Relaxed surfaces of Pd5MgSe (P4/mmm)

Miller indices refer to the conventional cell with roughly a = 4.0 Å, c = 7.0 Å. A slab's termination, or an adsorbate's site, needn't be the most stable one. Unless it was free, the lattice is the bulk crystal's, which may come from another functional.

A (001) slab (4 Mg, 20 Pd and 4 Se atoms), relaxed in RPBE:
28
Lattice="5.755 0 0 0 5.755 0 0 0 28.5759" pbc="T T F"
Se 0 0 7.449
Pd 1.49 1.49 8.724
Pd 4.265 1.49 8.724
Pd 1.49 4.265 8.724
Pd 4.265 4.265 8.724
Pd 0 0 10.72
Mg 2.877 0 10.669
Mg 0 2.877 10.669
Pd 2.877 2.877 10.729
Pd 1.43 1.43 12.717
Pd 4.325 1.43 12.717
Pd 1.43 4.325 12.717
Pd 4.325 4.325 12.717
Se 2.877 2.877 14.243
Se 0 0 14.333
Pd 1.448 1.448 15.859
Pd 4.307 1.448 15.859
Pd 1.448 4.307 15.859
Pd 4.307 4.307 15.859
Pd 0 0 17.847
Mg 2.877 0 17.906
Mg 0 2.877 17.906
Pd 2.877 2.877 17.856
Pd 1.388 1.388 19.852
Pd 4.367 1.388 19.852
Pd 1.388 4.367 19.852
Pd 4.367 4.367 19.852
Se 2.877 2.877 21.127

A (001) slab with O added as an adsorbate (8 Mg, 1 O, 40 Pd and 8 Se atoms), relaxed in RPBE with the first 30 atoms held:
57
Lattice="5.755 5.755 0 -5.755 5.755 0 0 0 28.5759" pbc="T T F"
Se 0 0 6.199
Se 0 5.755 6.199
Pd -1.49 1.49 7.474
Pd 1.49 1.49 7.474
Pd -4.265 4.265 7.474
Pd -1.49 4.265 7.474
Pd 1.49 4.265 7.474
Pd 4.265 4.265 7.474
Pd -1.49 7.245 7.474
Pd 1.49 7.245 7.474
Mg 0 2.877 9.419
Mg -2.877 5.755 9.419
Mg 2.877 5.755 9.419
Mg 0 8.632 9.419
Pd 0 0 9.47
Pd -2.877 2.877 9.479
Pd 2.877 2.877 9.479
Pd 0 5.755 9.47
Pd -1.43 1.43 11.467
Pd 1.43 1.43 11.467
Pd -4.325 4.325 11.467
Pd -1.43 4.325 11.467
Pd 1.43 4.325 11.467
Pd 4.325 4.325 11.467
Pd -1.43 7.185 11.467
Pd 1.43 7.185 11.467
Se -2.877 2.877 12.993
Se 2.877 2.877 12.993
Se 0 0 13.083
Se 0 5.755 13.083
Pd -1.452 1.452 14.624
Pd 1.452 1.452 14.624
Pd -4.303 4.303 14.624
Pd -1.446 4.309 14.622
Pd 1.446 4.309 14.622
Pd 4.303 4.303 14.624
Pd -1.446 7.201 14.622
Pd 1.446 7.201 14.622
Pd 0 0 16.546
Pd -2.877 2.877 16.634
Pd 2.877 2.877 16.634
Pd 0 5.755 16.62
Mg 0 2.894 16.654
Mg -2.861 5.755 16.654
Mg 2.861 5.755 16.654
Mg 0 8.616 16.654
Pd -1.401 1.401 18.625
Pd 1.401 1.401 18.625
Pd -4.354 4.354 18.625
Pd -1.401 4.354 18.598
Pd 1.401 4.354 18.598
Pd 4.354 4.354 18.625
Pd -1.401 7.156 18.598
Pd 1.401 7.156 18.598
O 0 0 19.484
Se -2.877 2.877 19.918
Se 2.877 2.877 19.918

A (001) slab with O added as an adsorbate (8 Mg, 1 O, 40 Pd and 8 Se atoms), relaxed in RPBE with the first 30 atoms held:
57
Lattice="5.755 5.755 0 -5.755 5.755 0 0 0 28.5759" pbc="T T F"
Se 0 0 6.199
Se 0 5.755 6.199
Pd -1.49 1.49 7.474
Pd 1.49 1.49 7.474
Pd -4.265 4.265 7.474
Pd -1.49 4.265 7.474
Pd 1.49 4.265 7.474
Pd 4.265 4.265 7.474
Pd -1.49 7.245 7.474
Pd 1.49 7.245 7.474
Mg 0 2.877 9.419
Mg -2.877 5.755 9.419
Mg 2.877 5.755 9.419
Mg 0 8.632 9.419
Pd 0 0 9.47
Pd -2.877 2.877 9.479
Pd 2.877 2.877 9.479
Pd 0 5.755 9.47
Pd -1.43 1.43 11.467
Pd 1.43 1.43 11.467
Pd -4.325 4.325 11.467
Pd -1.43 4.325 11.467
Pd 1.43 4.325 11.467
Pd 4.325 4.325 11.467
Pd -1.43 7.185 11.467
Pd 1.43 7.185 11.467
Se -2.877 2.877 12.993
Se 2.877 2.877 12.993
Se 0 0 13.083
Se 0 5.755 13.083
Pd -4.311 4.316 14.615
Pd -1.451 4.308 14.62
Pd 1.451 4.308 14.62
Pd 4.311 4.316 14.615
Pd -4.304 7.202 14.62
Pd -1.444 7.193 14.615
Pd 1.444 7.193 14.615
Pd 4.304 7.202 14.62
Pd 0 0.022 16.636
Mg 0 2.877 16.593
Pd 0 5.733 16.636
Mg -2.877 5.755 16.637
Mg 2.877 5.755 16.637
Pd -2.841 8.632 16.59
Mg 0 8.632 16.63
Pd 2.841 8.632 16.59
O 0 2.877 18.634
Pd -1.367 7.133 18.603
Pd 1.367 7.133 18.603
Pd -1.367 10.132 18.603
Pd 1.367 10.132 18.603
Pd -1.549 4.374 18.688
Pd 1.549 4.374 18.688
Pd -4.206 7.136 18.688
Pd 4.206 7.136 18.688
Se -2.639 8.632 20.049
Se 2.639 8.632 20.049

A (001) slab with O added as an adsorbate (8 Mg, 1 O, 40 Pd and 8 Se atoms), relaxed in RPBE with the first 30 atoms held:
57
Lattice="5.755 5.755 0 -5.755 5.755 0 0 0 28.5759" pbc="T T F"
Se 0 0 6.199
Se 0 5.755 6.199
Pd -1.49 1.49 7.474
Pd 1.49 1.49 7.474
Pd -4.265 4.265 7.474
Pd -1.49 4.265 7.474
Pd 1.49 4.265 7.474
Pd 4.265 4.265 7.474
Pd -1.49 7.245 7.474
Pd 1.49 7.245 7.474
Mg 0 2.877 9.419
Mg -2.877 5.755 9.419
Mg 2.877 5.755 9.419
Mg 0 8.632 9.419
Pd 0 0 9.47
Pd -2.877 2.877 9.479
Pd 2.877 2.877 9.479
Pd 0 5.755 9.47
Pd -1.43 1.43 11.467
Pd 1.43 1.43 11.467
Pd -4.325 4.325 11.467
Pd -1.43 4.325 11.467
Pd 1.43 4.325 11.467
Pd 4.325 4.325 11.467
Pd -1.43 7.185 11.467
Pd 1.43 7.185 11.467
Se -2.877 2.877 12.993
Se 2.877 2.877 12.993
Se 0 0 13.083
Se 0 5.755 13.083
Pd -1.448 1.448 14.605
Pd 1.446 1.446 14.624
Pd -4.307 4.307 14.605
Pd -1.448 4.307 14.605
Pd 1.446 4.309 14.624
Pd 4.309 4.309 14.624
Pd -1.446 7.201 14.624
Pd 1.448 7.203 14.605
Pd 0 0 16.603
Pd -2.877 2.877 16.601
Pd 2.877 2.877 16.607
Pd 0 5.755 16.603
Mg -0.012 2.877 16.652
Mg -2.877 5.743 16.652
Mg 2.877 5.767 16.652
Mg 0.012 8.632 16.652
Pd -1.394 1.394 18.599
Pd 1.38 1.38 18.609
Pd -4.361 4.361 18.599
Pd -1.394 4.361 18.599
Pd 1.38 4.375 18.609
Pd 4.375 4.375 18.609
Pd -1.38 7.135 18.609
Pd 1.394 7.149 18.599
Se 2.877 2.877 19.829
Se -2.877 2.877 19.892
O 2.877 2.877 21.498

A (001) slab with O2H added as an adsorbate (1 H, 8 Mg, 2 O, 40 Pd and 8 Se atoms), relaxed in RPBE with the first 30 atoms held:
59
Lattice="5.755 5.755 0 -5.755 5.755 0 0 0 28.5759" pbc="T T F"
Se 0 0 6.199
Se 0 5.755 6.199
Pd -1.49 1.49 7.474
Pd 1.49 1.49 7.474
Pd -4.265 4.265 7.474
Pd -1.49 4.265 7.474
Pd 1.49 4.265 7.474
Pd 4.265 4.265 7.474
Pd -1.49 7.245 7.474
Pd 1.49 7.245 7.474
Mg 0 2.877 9.419
Mg -2.877 5.755 9.419
Mg 2.877 5.755 9.419
Mg 0 8.632 9.419
Pd 0 0 9.47
Pd -2.877 2.877 9.479
Pd 2.877 2.877 9.479
Pd 0 5.755 9.47
Pd -1.43 1.43 11.467
Pd 1.43 1.43 11.467
Pd -4.325 4.325 11.467
Pd -1.43 4.325 11.467
Pd 1.43 4.325 11.467
Pd 4.325 4.325 11.467
Pd -1.43 7.185 11.467
Pd 1.43 7.185 11.467
Se -2.877 2.877 12.993
Se 2.877 2.877 12.993
Se 0 0 13.083
Se 0 5.755 13.083
Pd -1.455 1.456 14.628
Pd 1.454 1.457 14.628
Pd -4.303 4.304 14.621
Pd -1.445 4.315 14.614
Pd 1.445 4.312 14.617
Pd 4.3 4.303 14.628
Pd -1.445 7.202 14.619
Pd 1.441 7.201 14.614
Pd -2.893 2.895 16.62
Mg 0.002 2.897 16.648
Pd 2.878 2.883 16.64
Pd -5.753 5.755 16.567
Pd 0 5.757 16.623
Mg 2.859 5.755 16.648
Mg -2.861 5.761 16.655
Mg -0.003 8.617 16.656
Pd -1.424 1.427 18.55
Pd 1.407 1.41 18.594
Pd -4.326 4.328 18.581
Pd 4.347 4.35 18.599
Pd -1.387 4.357 18.609
Pd 1.397 4.358 18.61
Pd -1.394 7.15 18.616
Pd 1.401 7.142 18.61
Se -2.856 2.86 19.931
Se 2.871 2.88 19.932
O 0.085 11.388 19.882
O 0.247 11.179 21.353
H 5.381 6.101 21.688

A (001) slab with O2H added as an adsorbate (1 H, 8 Mg, 2 O, 40 Pd and 8 Se atoms), relaxed in RPBE with the first 30 atoms held:
59
Lattice="5.755 5.755 0 -5.755 5.755 0 0 0 28.5759" pbc="T T F"
Se 0 0 6.199
Se 0 5.755 6.199
Pd -1.49 1.49 7.474
Pd 1.49 1.49 7.474
Pd -4.265 4.265 7.474
Pd -1.49 4.265 7.474
Pd 1.49 4.265 7.474
Pd 4.265 4.265 7.474
Pd -1.49 7.245 7.474
Pd 1.49 7.245 7.474
Mg 0 2.877 9.419
Mg -2.877 5.755 9.419
Mg 2.877 5.755 9.419
Mg 0 8.632 9.419
Pd 0 0 9.47
Pd -2.877 2.877 9.479
Pd 2.877 2.877 9.479
Pd 0 5.755 9.47
Pd -1.43 1.43 11.467
Pd 1.43 1.43 11.467
Pd -4.325 4.325 11.467
Pd -1.43 4.325 11.467
Pd 1.43 4.325 11.467
Pd 4.325 4.325 11.467
Pd -1.43 7.185 11.467
Pd 1.43 7.185 11.467
Se -2.877 2.877 12.993
Se 2.877 2.877 12.993
Se 0 0 13.083
Se 0 5.755 13.083
Pd 1.446 1.45 14.606
Pd -1.454 1.458 14.637
Pd -4.309 4.311 14.607
Pd -1.456 4.316 14.619
Pd 1.437 4.307 14.608
Pd 4.299 4.304 14.638
Pd -1.455 7.2 14.618
Pd 1.435 7.209 14.608
Pd 2.817 2.841 16.623
Mg -0.006 2.895 16.648
Pd -5.707 5.76 16.591
Pd -0.005 5.761 16.61
Mg 2.854 5.76 16.62
Mg -0.008 8.625 16.646
Pd 2.817 8.679 16.623
Mg -2.87 5.76 16.681
Pd 4.352 4.37 18.508
Pd 4.353 7.153 18.507
Pd -1.368 4.35 18.605
Pd 1.41 4.378 18.593
Pd 1.411 7.145 18.593
Pd -1.367 7.173 18.605
Pd 1.42 1.429 18.69
Pd -4.333 4.338 18.689
Se 2.942 2.96 19.911
Se 2.945 8.561 19.915
O -4.46 5.751 20.318
O -5.678 5.739 21.147
H -5.264 5.735 22.034

A (001) slab with O2H added as an adsorbate (1 H, 8 Mg, 2 O, 40 Pd and 8 Se atoms), relaxed in RPBE with the first 30 atoms held:
59
Lattice="5.755 5.755 0 -5.755 5.755 0 0 0 28.5759" pbc="T T F"
Se 0 0 6.199
Se 0 5.755 6.199
Pd -1.49 1.49 7.474
Pd 1.49 1.49 7.474
Pd -4.265 4.265 7.474
Pd -1.49 4.265 7.474
Pd 1.49 4.265 7.474
Pd 4.265 4.265 7.474
Pd -1.49 7.245 7.474
Pd 1.49 7.245 7.474
Mg 0 2.877 9.419
Mg -2.877 5.755 9.419
Mg 2.877 5.755 9.419
Mg 0 8.632 9.419
Pd 0 0 9.47
Pd -2.877 2.877 9.479
Pd 2.877 2.877 9.479
Pd 0 5.755 9.47
Pd -1.43 1.43 11.467
Pd 1.43 1.43 11.467
Pd -4.325 4.325 11.467
Pd -1.43 4.325 11.467
Pd 1.43 4.325 11.467
Pd 4.325 4.325 11.467
Pd -1.43 7.185 11.467
Pd 1.43 7.185 11.467
Se -2.877 2.877 12.993
Se 2.877 2.877 12.993
Se 0 0 13.083
Se 0 5.755 13.083
Pd -1.446 1.446 14.604
Pd 1.447 1.447 14.627
Pd -4.309 4.308 14.604
Pd -1.446 4.309 14.605
Pd 1.446 4.308 14.628
Pd 4.308 4.308 14.627
Pd -1.446 7.201 14.628
Pd 1.446 7.201 14.605
Pd 0 -0.001 16.607
Pd 2.878 2.878 16.62
Pd 0 5.754 16.613
Pd 2.877 8.631 16.592
Mg -0.009 2.878 16.654
Mg -2.876 5.747 16.654
Mg 2.876 5.762 16.656
Mg 0.008 8.63 16.655
Pd 1.357 1.358 18.613
Pd -1.407 4.35 18.599
Pd -4.354 4.354 18.6
Pd 1.352 4.397 18.624
Pd -1.354 7.11 18.623
Pd 1.406 7.158 18.601
Pd 4.353 7.156 18.601
Pd -1.359 10.149 18.612
Se -2.877 8.63 19.77
Se -2.878 2.877 19.907
O -2.824 8.631 21.791
O 1.841 3.633 22.337
H 1.183 2.93 22.519
